Relaxed structures: P42/mmc PtS(101) on R-3c Al2O3(01-12)

2 cells of PtS(101) on 2 of Al2O3(01-12), with [010] along [20-2-1]; the film is strained by +3.4% and −4.0% in the plane and +0.5% along its normal. The learned potential PET-MAD placed the film on the substrate, for up to three pairs of terminations. DFT then relaxed up to 6 Å on each side of the interface, with the rest of the substrate held and the rest of the film rigid, and the same atoms of each slab alone.

The interface (40 Al, 60 O, 32 Pt and 32 S atoms), relaxed in r2SCAN+rVV10:
164
Lattice="4.7491 5.1145 0 -4.7491 5.1145 0 0 0 53.76" pbc="T T F"
O -0.766 3.574 6.606
O -1.608 6.132 6.604
O 3.141 6.132 6.604
O -0.766 8.689 6.606
Al -2.239 2.68 7.013
Al -0.135 5.237 7.013
Al 4.614 5.237 7.013
Al -2.239 7.795 7.013
O 0.93 1.597 7.519
O -3.304 4.154 7.519
O 1.445 4.154 7.519
O 0.93 6.712 7.519
Al 0.019 3.032 8.295
Al -2.392 5.589 8.294
Al 2.357 5.589 8.294
Al 0.019 8.146 8.295
O -1.639 2.291 8.743
O -0.735 4.849 8.744
O 4.014 4.849 8.744
O -1.639 7.406 8.743
O 0.736 3.118 10.021
O -3.111 5.676 10.02
O 1.638 5.676 10.02
O 0.736 8.232 10.021
Al -0.001 4.905 10.407
Al -2.373 7.463 10.406
Al 2.376 7.462 10.406
Al -0.001 10.02 10.407
O -0.92 1.233 11.114
O -1.454 3.791 11.114
O 3.295 3.791 11.114
O -0.92 6.348 11.114
Al 0 2.676 11.822
Al -2.375 5.233 11.822
Al 2.375 5.233 11.822
Al 0 7.79 11.822
O 1.647 1.909 12.177
O -4.022 4.466 12.177
O 0.727 4.466 12.177
O 1.647 7.023 12.177
O -0.727 2.763 13.522
O -1.647 5.32 13.522
O 3.102 5.32 13.522
O -0.727 7.878 13.522
Al 0 4.553 13.878
Al -2.374 7.11 13.878
Al 2.374 7.11 13.878
Al 0 9.668 13.878
O 1.454 3.438 14.586
O -3.829 5.995 14.586
O 0.92 5.995 14.586
O 1.454 8.553 14.586
Al 0 2.323 15.294
Al -2.374 4.881 15.294
Al 2.374 4.881 15.294
Al 0 7.438 15.294
O -0.727 4.114 15.649
O -1.647 6.671 15.649
O 3.102 6.671 15.649
O -0.727 9.228 15.649
O 0.727 2.411 16.994
O -3.102 4.968 16.994
O 1.647 4.968 16.994
O 0.727 7.525 16.994
Al 0 4.201 17.349
Al -2.374 6.758 17.349
Al 2.374 6.758 17.349
Al 0 9.315 17.349
O -0.926 5.635 18.047
O -1.456 8.202 18.032
O -1.453 3.081 18.057
O 3.83 5.648 18.055
Al -0.002 7.08 18.749
Al -0.008 1.969 18.778
Al -2.374 4.523 18.775
Al 2.38 4.53 18.754
O 0.74 3.756 19.126
O 1.64 6.316 19.145
O 0.725 8.874 19.134
O -3.116 6.313 19.155
O 3.078 4.589 20.424
O -0.769 7.124 20.386
O -0.721 2.088 20.498
O -1.629 4.546 20.453
Al 0.043 3.854 20.812
Al -0.014 8.967 20.841
Al -2.43 6.428 20.885
Al 2.373 6.389 20.874
O -3.832 5.279 21.595
O 0.879 5.266 21.647
O 1.439 7.827 21.591
O 1.379 2.761 21.67
Al -0.138 6.752 22.102
Al -2.317 4.216 22.169
Al -0.12 1.632 22.289
Al 2.48 4.194 22.263
O -1.637 5.892 22.535
O 3.092 5.884 22.516
O -0.735 8.415 22.468
O -0.945 3.296 22.882
S 0.404 1.408 24.555
S 2.619 4.003 24.698
Pt -0.998 3.077 25.09
Pt 1.285 5.639 25.351
Pt -2.294 6.956 25.425
Pt 0.075 9.518 25.359
S -2.459 4.709 25.936
S -0.122 7.334 26.018
S -0.78 2.701 27.337
S 1.584 5.266 27.522
Pt 1.374 3.058 28.154
Pt -2.178 4.319 28.195
Pt 3.752 5.625 28.159
Pt 0.194 6.926 28.255
S -3.599 5.994 28.975
S -1.244 8.576 29.004
S -1.899 3.982 30.496
S 0.476 6.54 30.496
Pt 0.242 4.357 31.268
Pt -3.324 5.634 31.27
Pt 2.616 6.914 31.268
Pt -0.949 8.191 31.27
S 0.005 2.175 32.045
S 2.38 4.732 32.045
S -3.057 5.23 33.535
S -0.682 7.787 33.535
Pt 0.267 1.766 34.309
Pt 2.641 4.324 34.309
Pt -0.917 5.604 34.308
Pt 1.458 8.162 34.308
S -1.153 3.423 35.084
S 1.222 5.98 35.084
S 0.534 1.363 36.575
S 2.908 3.92 36.575
Pt -0.891 3.014 37.349
Pt 1.483 5.571 37.349
Pt -2.075 6.852 37.347
Pt 0.3 9.409 37.347
S -2.311 4.67 38.124
S 0.063 7.227 38.124
S -0.624 2.61 39.614
S 1.75 5.167 39.614
Pt 1.516 2.985 40.387
Pt -2.05 4.261 40.388
Pt 3.891 5.542 40.387
Pt 0.325 6.818 40.388
S -3.469 5.917 41.163
S -1.095 8.475 41.163
S -1.753 3.88 42.649
S 0.622 6.437 42.649
Pt 0.39 4.261 43.427
Pt -3.159 5.538 43.423
Pt 2.764 6.818 43.427
Pt -0.785 8.095 43.423
S 0.165 2.076 44.161
S 2.54 4.633 44.161
S -2.851 5.151 45.696
S -0.477 7.708 45.696
Pt 0.458 1.75 46.362
Pt 2.832 4.307 46.362
Pt -0.677 5.496 46.384
Pt 1.697 8.053 46.384
S -0.919 3.334 47.19
S 1.455 5.892 47.19

The strained slab of P42/mmc PtS(101) alone (32 Pt and 32 S atoms), relaxed in r2SCAN+rVV10:
64
Lattice="4.7491 5.1145 0 -4.7491 5.1145 0 0 0 35.84" pbc="T T F"
S 0.25 1.443 6.574
S 2.624 4 6.575
Pt -1.112 3.024 7.383
Pt 1.26 5.579 7.383
Pt -2.376 6.96 7.403
Pt -0.002 9.517 7.403
S -2.566 4.738 8.056
S -0.192 7.295 8.056
S -0.822 2.702 9.56
S 1.553 5.259 9.56
Pt 1.343 3.058 10.25
Pt 3.718 5.615 10.25
Pt -2.233 4.345 10.314
Pt 0.141 6.902 10.314
S -3.644 6.003 11.081
S -1.27 8.56 11.081
S -1.932 3.988 12.587
S 0.443 6.545 12.587
Pt 0.209 4.362 13.36
Pt -3.357 5.639 13.361
Pt 2.583 6.92 13.36
Pt -0.982 8.196 13.361
S -0.028 2.181 14.136
S 2.347 4.738 14.136
S -3.09 5.235 15.627
S -0.716 7.792 15.627
Pt 0.234 1.772 16.401
Pt 2.608 4.329 16.401
Pt -0.95 5.61 16.399
Pt 1.425 8.167 16.399
S -1.186 3.428 17.176
S 1.189 5.985 17.176
S 0.501 1.368 18.666
S 2.875 3.925 18.666
Pt -0.924 3.019 19.44
Pt 1.45 5.576 19.44
Pt -2.108 6.857 19.439
Pt 0.267 9.414 19.439
S -2.344 4.675 20.216
S 0.031 7.232 20.216
S -0.657 2.615 21.706
S 1.717 5.173 21.706
Pt 1.483 2.99 22.479
Pt -2.083 4.266 22.48
Pt 3.858 5.547 22.479
Pt 0.292 6.824 22.48
S -3.502 5.923 23.255
S -1.128 8.48 23.255
S -1.786 3.885 24.74
S 0.589 6.443 24.74
Pt 0.357 4.266 25.519
Pt -3.192 5.543 25.515
Pt 2.731 6.823 25.519
Pt -0.818 8.1 25.515
S 0.132 2.081 26.253
S 2.507 4.639 26.253
S -2.884 5.156 27.788
S -0.51 7.713 27.788
Pt 0.425 1.755 28.454
Pt 2.799 4.313 28.454
Pt -0.71 5.501 28.476
Pt 1.664 8.059 28.476
S -0.952 3.34 29.281
S 1.422 5.897 29.281
